Relaxed structures: I-42m Cu2WS4(001) on I-4 Cu2ZnSnS4(100)

2 cells of Cu2WS4(001) on 1 of Cu2ZnSnS4(100), with [010] along [010]; the film is strained by +0.0% and −0.2% in the plane and +0.4% along its normal. The learned potential PET-MAD placed the film on the substrate, for up to three pairs of terminations. DFT then relaxed up to 6 Å on each side of the interface, with the rest of the substrate held and the rest of the film rigid, and the same atoms of each slab alone.

The interface (34 Cu, 68 S, 9 Sn, 8 W and 9 Zn atoms), relaxed in r2SCAN+rVV10:
128
Lattice="5.3958 0 0 0 10.7689 0 0 0 60.48" pbc="T T F"
S 1.429 9.623 7.71
S 3.938 6.584 7.775
Sn 2.661 8.156 9.024
Cu 0.255 10.191 9.417
Zn 5.148 5.97 9.475
Cu 2.686 2.675 10.242
S 1.24 1.166 10.568
S 4.138 4.163 10.62
S 1.423 6.748 10.718
S 4.058 9.38 10.699
Cu 2.729 5.372 11.995
Cu 0.019 8.05 11.979
Zn 2.709 10.719 11.993
Sn 0.029 2.676 12.084
S 4.102 6.687 13.295
S 1.262 9.462 13.333
S 1.463 4.11 13.429
S 3.975 1.28 13.458
Cu 0 0 14.721
Cu 2.698 2.692 14.721
Zn 0 5.385 14.721
Sn 2.698 8.077 14.721
S 1.393 1.3 15.992
S 3.968 4.085 16.026
S 1.305 6.684 16.149
S 4.125 9.469 16.114
Zn 2.698 0 17.419
Sn 0 2.692 17.419
Cu 2.698 5.385 17.419
Cu 0 8.077 17.419
S 4.091 6.684 18.689
S 1.27 9.469 18.724
S 4.003 1.3 18.847
S 1.428 4.085 18.812
Cu 0 0 20.117
Cu 2.698 2.692 20.117
Zn 0 5.385 20.117
Sn 2.698 8.077 20.117
S 1.393 1.3 21.387
S 3.968 4.085 21.422
S 1.305 6.684 21.545
S 4.125 9.469 21.51
Zn 2.698 0 22.815
Sn 0 2.692 22.815
Cu 2.698 5.385 22.815
Cu 0 8.077 22.815
S 4.091 6.684 24.085
S 1.27 9.469 24.12
S 4.003 1.3 24.242
S 1.428 4.085 24.208
Cu 0 0 25.513
Cu 2.698 2.692 25.513
Zn 0 5.385 25.513
Sn 2.698 8.077 25.513
S 1.428 1.277 26.784
S 3.929 4.115 26.806
S 1.292 6.685 26.941
S 4.139 9.461 26.903
Sn 5.353 2.666 28.136
Cu 2.65 5.355 28.245
Cu 5.368 8.049 28.255
Zn 2.707 10.726 28.253
S 3.968 6.744 29.507
S 1.352 9.367 29.517
S 1.245 4.142 29.612
S 4.164 1.179 29.689
Cu 2.713 2.682 30.045
Zn 0.235 5.948 30.741
Cu 5.171 10.188 30.781
Sn 2.74 8.156 31.201
S 1.466 6.569 32.428
S 3.947 9.684 32.479
S 4.084 1.417 34.858
S 1.274 3.997 34.859
S 4.093 6.804 34.891
S 1.265 9.367 34.891
W 5.377 2.705 36.144
Cu 5.366 0.012 36.164
Cu 2.679 2.704 36.156
Cu 5.386 5.396 36.171
Cu 2.678 8.087 36.183
W 5.376 8.088 36.188
S 1.266 1.421 37.441
S 4.092 3.984 37.446
S 1.272 6.796 37.474
S 4.083 9.382 37.469
S 3.966 1.298 39.948
S 3.966 6.682 39.948
S 1.391 4.109 39.954
S 1.391 9.494 39.954
W 2.679 0.012 41.242
Cu 5.376 0.017 41.242
Cu 2.681 2.703 41.24
W 2.679 5.396 41.242
Cu 5.376 5.402 41.242
Cu 2.681 8.087 41.24
S 1.392 1.299 42.533
S 3.966 4.109 42.532
S 1.392 6.683 42.533
S 3.966 9.493 42.532
S 4.089 1.417 45.024
S 1.268 3.99 45.018
S 4.089 6.802 45.024
S 1.268 9.374 45.018
Cu 5.379 0.01 46.31
Cu 2.678 2.709 46.312
W 5.377 2.704 46.312
Cu 5.379 5.395 46.31
Cu 2.678 8.094 46.312
W 5.377 8.089 46.312
S 1.268 1.417 47.602
S 4.09 3.991 47.603
S 1.268 6.801 47.602
S 4.09 9.376 47.603
S 3.963 1.293 50.138
S 1.393 4.11 50.144
S 3.963 6.678 50.138
S 1.393 9.495 50.144
W 2.68 0.01 51.442
Cu 5.378 0.016 51.426
Cu 2.684 2.703 51.427
W 2.68 5.395 51.442
Cu 5.378 5.401 51.426
Cu 2.684 8.088 51.427
S 1.391 1.297 52.729
S 3.97 4.107 52.732
S 1.391 6.682 52.729
S 3.97 9.492 52.732

The strained slab of I-42m Cu2WS4(001) alone (16 Cu, 32 S and 8 W atoms), relaxed in r2SCAN+rVV10:
56
Lattice="5.3958 0 0 0 10.7689 0 0 0 32" pbc="T T F"
S 4.088 1.417 7.047
S 1.273 3.991 7.049
S 4.086 6.799 7.049
S 1.272 9.373 7.046
Cu 5.377 0.012 8.346
W 5.379 2.704 8.336
Cu 5.377 5.396 8.35
W 5.378 8.088 8.337
Cu 2.68 2.699 8.352
Cu 2.679 8.084 8.352
S 1.266 1.416 9.636
S 4.09 3.986 9.637
S 1.265 6.803 9.638
S 4.089 9.372 9.636
S 3.967 1.297 12.169
S 1.393 4.109 12.176
S 3.967 6.681 12.169
S 1.393 9.493 12.176
W 2.68 0.011 13.463
Cu 5.377 0.017 13.463
Cu 2.683 2.702 13.462
W 2.68 5.396 13.463
Cu 5.377 5.401 13.463
Cu 2.683 8.087 13.462
S 1.394 1.298 14.754
S 3.968 4.108 14.754
S 1.394 6.683 14.754
S 3.968 9.493 14.754
S 4.091 1.417 17.246
S 1.269 3.989 17.239
S 4.091 6.801 17.246
S 1.269 9.374 17.239
Cu 5.381 0.01 18.532
Cu 2.68 2.709 18.534
W 5.378 2.704 18.534
Cu 5.381 5.394 18.532
Cu 2.68 8.093 18.534
W 5.378 8.088 18.534
S 1.27 1.416 19.824
S 4.091 3.99 19.824
S 1.27 6.8 19.824
S 4.091 9.375 19.824
S 3.965 1.293 22.36
S 1.394 4.11 22.365
S 3.965 6.677 22.36
S 1.394 9.494 22.365
Cu 5.38 0.015 23.648
Cu 2.685 2.703 23.649
Cu 5.38 5.4 23.648
Cu 2.685 8.087 23.649
W 2.681 0.009 23.663
W 2.681 5.394 23.663
S 1.392 1.297 24.951
S 3.971 4.107 24.953
S 1.392 6.681 24.951
S 3.971 9.491 24.953

The interface (34 Cu, 68 S, 9 Sn, 8 W and 9 Zn atoms), relaxed in r2SCAN+rVV10:
128
Lattice="5.3958 0 0 0 10.7689 0 0 0 57.6" pbc="T T F"
S 1.843 4.797 6.757
S 3.369 6.274 6.861
Sn 2.123 8.341 7.971
Zn 5.387 5.524 8.147
Cu 2.264 3.329 8.347
Cu 0.347 10.395 8.737
S 1.499 1.409 9.28
S 4.068 4.079 9.432
S 4.008 9.297 9.445
S 1.252 6.74 9.655
Zn 2.773 10.751 10.743
Sn 0.036 2.68 10.835
Cu 2.706 5.37 10.75
Cu 5.345 8.118 10.898
S 4.066 6.667 12.102
S 1.294 9.521 12.112
S 4.011 1.289 12.228
S 1.458 4.083 12.211
Cu 0 0 13.508
Cu 2.698 2.692 13.508
Zn 0 5.385 13.508
Sn 2.698 8.077 13.508
S 1.393 1.3 14.778
S 3.968 4.085 14.813
S 1.305 6.684 14.935
S 4.125 9.469 14.9
Zn 2.698 0 16.205
Sn 0 2.692 16.205
Cu 2.698 5.385 16.205
Cu 0 8.077 16.205
S 4.091 6.684 17.476
S 1.27 9.469 17.511
S 4.003 1.3 17.633
S 1.428 4.085 17.598
Cu 0 0 18.903
Cu 2.698 2.692 18.903
Zn 0 5.385 18.903
Sn 2.698 8.077 18.903
S 1.393 1.3 20.174
S 3.968 4.085 20.208
S 1.305 6.684 20.331
S 4.125 9.469 20.296
Zn 2.698 0 21.601
Sn 0 2.692 21.601
Cu 2.698 5.385 21.601
Cu 0 8.077 21.601
S 4.091 6.684 22.872
S 1.27 9.469 22.906
S 4.003 1.3 23.029
S 1.428 4.085 22.994
Cu 0 0 24.299
Cu 2.698 2.692 24.299
Zn 0 5.385 24.299
Sn 2.698 8.077 24.299
S 1.364 1.322 25.573
S 3.929 4.107 25.603
S 1.311 6.699 25.705
S 4.086 9.55 25.69
Cu 0.088 8.215 26.914
Zn 2.619 0.042 27.042
Sn 5.356 2.715 26.981
Cu 2.698 5.45 27.039
S 4.168 6.825 28.103
S 1.343 4.134 28.354
S 1.404 9.384 28.365
S 3.885 1.47 28.55
Cu 5.11 10.518 29.099
Cu 3.12 3.381 29.486
Zn 0.035 5.623 29.589
Sn 3.347 8.476 29.791
S 2.006 6.439 30.789
S 3.542 4.943 30.961
S 1.391 10.293 33.162
S 4.238 2.405 33.285
S 4.229 7.677 33.274
S 1.422 4.936 33.446
Cu 0.141 0.947 34.487
W 0.117 9.027 34.504
Cu 2.813 9.036 34.488
W 0.12 3.625 34.662
Cu 2.828 3.611 34.669
Cu 0.092 6.336 34.682
S 1.412 7.807 35.85
S 4.219 10.331 35.768
S 1.408 2.276 35.894
S 4.224 4.901 35.969
S 4.107 2.244 38.36
S 1.533 5.056 38.367
S 4.107 7.629 38.36
S 1.533 10.441 38.367
Cu 0.122 0.964 39.654
W 2.82 0.959 39.655
Cu 2.823 3.65 39.653
Cu 0.122 6.348 39.654
W 2.82 6.343 39.655
Cu 2.823 9.034 39.653
S 1.534 2.246 40.946
S 4.108 5.056 40.945
S 1.534 7.63 40.946
S 4.108 10.44 40.945
S 4.231 2.364 43.437
S 1.41 4.937 43.43
S 4.231 7.748 43.437
S 1.41 10.321 43.43
Cu 0.125 0.957 44.723
W 0.123 3.651 44.725
Cu 2.82 3.656 44.725
Cu 0.125 6.342 44.723
W 0.123 9.036 44.725
Cu 2.82 9.041 44.725
S 1.41 2.363 46.015
S 4.232 4.938 46.016
S 1.41 7.748 46.015
S 4.232 10.322 46.016
S 4.105 2.24 48.551
S 1.535 5.057 48.556
S 4.105 7.625 48.551
S 1.535 10.442 48.556
Cu 0.124 0.963 49.839
Cu 2.826 3.65 49.84
Cu 0.124 6.347 49.839
Cu 2.826 9.034 49.84
W 2.821 0.957 49.854
W 2.821 6.341 49.854
S 1.532 2.244 51.142
S 4.111 5.054 51.145
S 1.532 7.629 51.142
S 4.111 10.439 51.145
